Relaxed point defects in B3SiNa (R-3m)

Each is one defect in a periodic cell, named by the atoms that it adds and removes. Nearby atoms may have rearranged, and its site needn't be the most stable one. Unless it was free, the lattice is the bulk crystal's, which may come from another functional.

One interstitial H atom (B48HNa16Si16, charge +1), loosely relaxed in r2SCAN+rVV10:
81
Lattice="-5.0495 -8.7461 0 -10.0991 0 0 -5.0495 -2.9154 -10.6258" pbc="T T T"
B -15.138 -10.655 -9.936
B -10.092 -10.65 -9.923
B -16.781 -7.8 -9.923
B -13.486 -7.796 -9.931
B -11.733 -7.795 -9.936
B -8.436 -7.801 -9.908
B -12.61 -6.277 -9.937
B -7.559 -6.282 -9.912
B -14.263 -3.424 -9.926
B -10.964 -3.429 -9.932
B -9.212 -3.43 -9.935
B -5.918 -3.421 -9.918
Si -15.138 -8.747 -9.163
Si -10.089 -8.749 -9.151
Si -12.611 -4.375 -9.149
Si -7.561 -4.372 -9.15
Na -17.667 -10.206 -8.867
Na -12.619 -10.205 -8.883
Na -15.144 -5.835 -8.868
Na -10.094 -5.834 -8.813
Na -12.62 -7.284 -7.151
Na -5.045 -2.916 -7.185
Na -7.574 -7.288 -7.123
Na -10.102 -2.918 -7.149
Si -15.155 -8.748 -6.835
Si -10.103 -8.745 -6.803
Si -12.629 -4.376 -6.806
Si -7.58 -4.375 -6.801
B -13.511 -9.693 -6.061
B -14.277 -5.327 -6.055
B -12.625 -2.47 -6.051
B -16.797 -9.702 -6.045
B -11.752 -9.678 -6.036
B -8.456 -9.7 -6.047
B -15.147 -6.846 -6.038
B -10.101 -6.843 -6.034
B -10.978 -5.324 -6.035
B -9.226 -5.326 -6.038
B -5.928 -5.323 -6.047
B -7.586 -2.48 -6.024
B -7.566 -9.184 -4.62
B -12.683 -9.133 -4.643
B -14.27 -6.33 -4.614
B -10.97 -6.334 -4.61
B -9.218 -6.334 -4.612
B -5.923 -6.341 -4.614
B -10.093 -4.814 -4.615
B -5.056 -4.831 -4.628
B -11.748 -1.963 -4.616
B -8.52 -1.932 -4.635
B -6.814 -1.883 -4.617
B -3.386 -1.946 -4.625
Si -7.568 -7.285 -3.851
Si -12.629 -7.266 -3.842
Si -4.836 -3.032 -3.774
Si -10.113 -2.91 -3.843
H -6.212 -2.182 -3.559
Na -15.163 -8.739 -3.478
Na -10.09 -8.704 -3.517
Na -12.501 -4.44 -3.461
Na -7.608 -4.396 -3.516
Na -5.045 -5.853 -1.772
Na -10.083 -5.838 -1.763
Na -2.504 -1.453 -1.771
Na -7.603 -1.443 -1.631
Si -12.624 -7.294 -1.496
Si -7.571 -7.297 -1.496
Si -10.101 -2.922 -1.494
Si -5.025 -2.938 -1.449
B -14.274 -8.242 -0.724
B -10.972 -8.247 -0.731
B -9.216 -8.248 -0.734
B -5.924 -8.245 -0.72
B -12.618 -5.395 -0.713
B -7.569 -5.395 -0.728
B -11.742 -3.874 -0.719
B -8.447 -3.873 -0.731
B -6.697 -3.881 -0.744
B -3.388 -3.88 -0.704
B -10.102 -1.017 -0.717
B -5.04 -1.014 -0.738

One interstitial H atom (B48HNa16Si16, charge -1), loosely relaxed in r2SCAN+rVV10:
81
Lattice="-5.0495 -8.7461 0 -10.0991 0 0 -5.0495 -2.9154 -10.6258" pbc="T T T"
B -15.137 -10.675 -9.921
B -10.068 -10.674 -9.914
B -16.776 -7.822 -9.916
B -13.479 -7.83 -9.914
B -11.728 -7.832 -9.905
B -8.427 -7.821 -9.905
B -12.607 -6.311 -9.918
B -7.553 -6.301 -9.919
B -14.242 -3.445 -9.92
B -10.957 -3.443 -9.926
B -9.201 -3.443 -9.939
B -5.898 -3.442 -9.917
Si -12.594 -4.407 -9.163
Si -15.125 -8.768 -9.149
Si -10.068 -8.774 -9.122
Si -7.553 -4.389 -9.149
Na -17.643 -10.247 -8.767
Na -12.603 -10.224 -8.829
Na -15.127 -5.852 -8.832
Na -10.082 -5.852 -8.846
Na -12.594 -7.287 -7.114
Na -7.569 -7.321 -7.055
Na -10.08 -2.909 -7.137
Na -5.013 -2.91 -7.053
Si -10.081 -8.776 -6.764
Si -15.147 -8.735 -6.806
Si -12.59 -4.352 -6.826
Si -7.564 -4.371 -6.802
B -12.535 -2.452 -6.166
B -16.765 -9.756 -6.101
B -15.116 -6.823 -6.055
B -14.239 -5.305 -6.058
B -5.9 -5.313 -6.06
B -13.509 -9.692 -6.032
B -11.758 -9.691 -6.03
B -10.089 -6.851 -6.026
B -10.958 -5.325 -6.046
B -9.212 -5.33 -6.042
B -7.579 -2.463 -6.026
B -8.497 -9.81 -5.898
B -7.434 -9.112 -4.72
B -12.635 -9.178 -4.614
B -14.259 -6.302 -4.625
B -10.964 -6.316 -4.611
B -9.202 -6.323 -4.61
B -5.895 -6.282 -4.621
B -10.083 -4.804 -4.619
B -5.029 -4.773 -4.65
B -11.818 -1.98 -4.58
B -8.459 -1.955 -4.604
B -6.709 -1.957 -4.597
B -3.415 -1.691 -4.147
Si -7.518 -7.258 -3.875
Si -12.628 -7.261 -3.837
Si -10.112 -2.898 -3.848
Si -5.057 -2.91 -3.829
Na -15.158 -8.76 -3.558
Na -10.215 -8.637 -3.583
Na -12.635 -4.302 -3.617
Na -7.579 -4.354 -3.519
H -3.667 -1.031 -3.111
Na -10.08 -5.847 -1.801
Na -5.029 -5.845 -1.835
Na -7.549 -1.492 -1.802
Na -2.448 -1.51 -1.597
Si -12.613 -7.31 -1.49
Si -7.554 -7.322 -1.51
Si -10.073 -2.951 -1.493
Si -5.056 -2.957 -1.49
B -14.254 -8.265 -0.722
B -10.954 -8.268 -0.735
B -9.212 -8.261 -0.729
B -5.9 -8.263 -0.718
B -12.612 -5.413 -0.711
B -7.549 -5.426 -0.712
B -11.73 -3.902 -0.717
B -8.426 -3.911 -0.717
B -6.674 -3.909 -0.703
B -3.392 -3.901 -0.714
B -10.069 -1.042 -0.711
B -5.043 -1.044 -0.722

One interstitial H atom (B96HNa32Si32, atomic moments summing to 0.5 μB), relaxed in r2SCAN+rVV10:
161
Lattice="10.0991 -5.8307 -5.3129 0 11.6614 -5.3129 10.0991 5.8307 5.3129" pbc="T T T"
Na 10.094 2.909 -8.821
Na 7.565 7.286 -8.821
Na 12.597 7.265 -8.827
Na 10.092 5.844 -7.098
Si 10.097 0.008 -6.79
Si 7.567 4.379 -6.778
Si 12.623 4.381 -6.79
Si 5.049 8.742 -6.796
Si 15.135 8.738 -6.791
Si 10.097 8.759 -6.788
B 8.451 -0.943 -6.024
B 11.739 -0.946 -6.026
B 10.095 1.908 -6.033
B 5.925 3.425 -6.022
B 9.216 3.428 -6.028
B 10.973 3.429 -6.03
B 14.268 3.436 -6.025
B 7.572 6.282 -6.03
B 12.619 6.281 -6.031
B 3.406 7.795 -6.022
B 6.694 7.799 -6.027
B 8.451 7.803 -6.026
B 11.743 7.803 -6.027
B 13.501 7.797 -6.022
B 16.794 7.795 -6.029
B 5.044 10.639 -6.045
B 15.142 10.647 -6.042
B 10.094 10.659 -6.029
B 10.1 -4.816 -4.59
B 8.452 -1.965 -4.601
B 11.738 -1.963 -4.601
B 7.573 -0.444 -4.591
B 12.616 -0.443 -4.594
B 5.927 2.406 -4.597
B 9.217 2.411 -4.602
B 10.972 2.413 -4.604
B 14.266 2.423 -4.599
B 5.049 3.926 -4.59
B 10.095 3.933 -4.601
B 15.147 3.94 -4.595
B 3.409 6.778 -4.595
B 6.696 6.783 -4.599
B 8.452 6.784 -4.602
B 11.739 6.784 -4.604
B 13.496 6.782 -4.599
B 16.794 6.781 -4.602
B 2.527 8.297 -4.592
B 7.573 8.305 -4.597
B 12.618 8.303 -4.596
B 17.672 8.301 -4.597
B 4.16 11.13 -4.617
B 5.917 11.142 -4.609
B 16.025 11.15 -4.612
B 0.878 11.155 -4.595
B 9.218 11.161 -4.598
B 10.975 11.16 -4.599
B 14.267 11.154 -4.608
B 19.319 11.156 -4.597
Si 10.095 -2.916 -3.832
Si 7.573 1.464 -3.828
Si 12.61 1.467 -3.845
Si 5.057 5.825 -3.83
Si 10.103 5.836 -3.846
Si 15.146 5.836 -3.836
Si 2.518 10.195 -3.837
Si 7.571 10.206 -3.838
Si 12.623 10.203 -3.841
Si 17.671 10.202 -3.83
Na 5.041 -0.002 -3.517
Na 10.089 0 -3.506
Na 15.075 0.103 -3.533
Na 2.532 4.37 -3.507
Na 7.58 4.368 -3.496
Na 12.619 4.383 -3.507
Na 17.675 4.388 -3.513
Na 5.05 8.735 -3.505
Na 15.137 8.744 -3.512
Na 10.094 8.751 -3.511
Na 7.566 13.139 -3.53
Na 12.623 13.119 -3.51
Na 12.619 -1.452 -1.805
Na 7.569 -1.444 -1.806
Na 5.051 2.928 -1.764
Na 10.109 2.917 -1.809
Na 15.15 2.937 -1.783
Na 2.526 7.298 -1.806
Na 7.573 7.298 -1.798
Na 12.622 7.3 -1.808
Na 17.667 7.301 -1.802
Na 5.042 11.669 -1.812
Na 10.104 11.674 -1.809
Na 15.145 11.667 -1.807
Si 2.522 1.46 -1.482
Si 7.563 1.471 -1.459
Si 12.623 1.465 -1.481
Si 17.669 1.463 -1.481
Si 5.048 5.838 -1.458
Si 10.098 5.832 -1.491
Si 15.148 5.839 -1.479
Si 7.571 10.213 -1.484
Si 12.628 10.212 -1.48
Si 10.107 14.576 -1.473
B 8.466 4.858 -0.754
B 0.878 0.513 -0.709
B 4.159 0.492 -0.728
B 5.917 0.503 -0.717
B 9.216 0.52 -0.707
B 10.974 0.517 -0.711
B 14.269 0.507 -0.725
B 16.023 0.512 -0.721
B 19.322 0.517 -0.707
B 2.52 3.364 -0.717
B 7.569 3.372 -0.697
B 12.625 3.366 -0.719
B 17.673 3.366 -0.718
B 3.396 4.887 -0.71
B 6.673 4.882 -0.652
B 11.746 4.886 -0.714
B 13.503 4.888 -0.714
B 16.794 4.889 -0.71
B 5.046 7.745 -0.712
B 10.1 7.74 -0.723
B 15.146 7.736 -0.713
B 5.925 9.266 -0.714
B 9.226 9.265 -0.724
B 10.983 9.263 -0.724
B 14.269 9.257 -0.709
B 7.574 12.108 -0.719
B 12.628 12.106 -0.713
B 8.456 13.626 -0.711
B 11.749 13.627 -0.707
B 10.106 16.483 -0.71
B 7.671 5.465 0.649
B 5.022 0.988 0.706
B 10.099 1.022 0.72
B 15.143 1.01 0.71
B 3.397 3.865 0.713
B 8.468 3.894 0.727
B 11.751 3.868 0.713
B 13.506 3.868 0.709
B 16.794 3.866 0.712
B 12.625 5.39 0.715
B 10.983 8.245 0.702
B 14.269 8.238 0.716
B 5.931 8.254 0.713
B 9.23 8.263 0.708
B 10.11 9.771 0.703
B 8.453 12.61 0.713
B 11.75 12.609 0.717
B 6.712 3.99 0.882
Si 4.992 2.853 1.479
Si 10.105 2.93 1.477
Si 15.149 2.909 1.471
Si 7.598 7.318 1.467
Si 12.618 7.291 1.473
Si 10.102 11.663 1.476
Na 10.104 5.838 1.814
H 6.333 4.445 2.016
Na 12.622 4.366 3.503
Na 10.095 8.759 3.502
Na 7.62 4.38 3.708
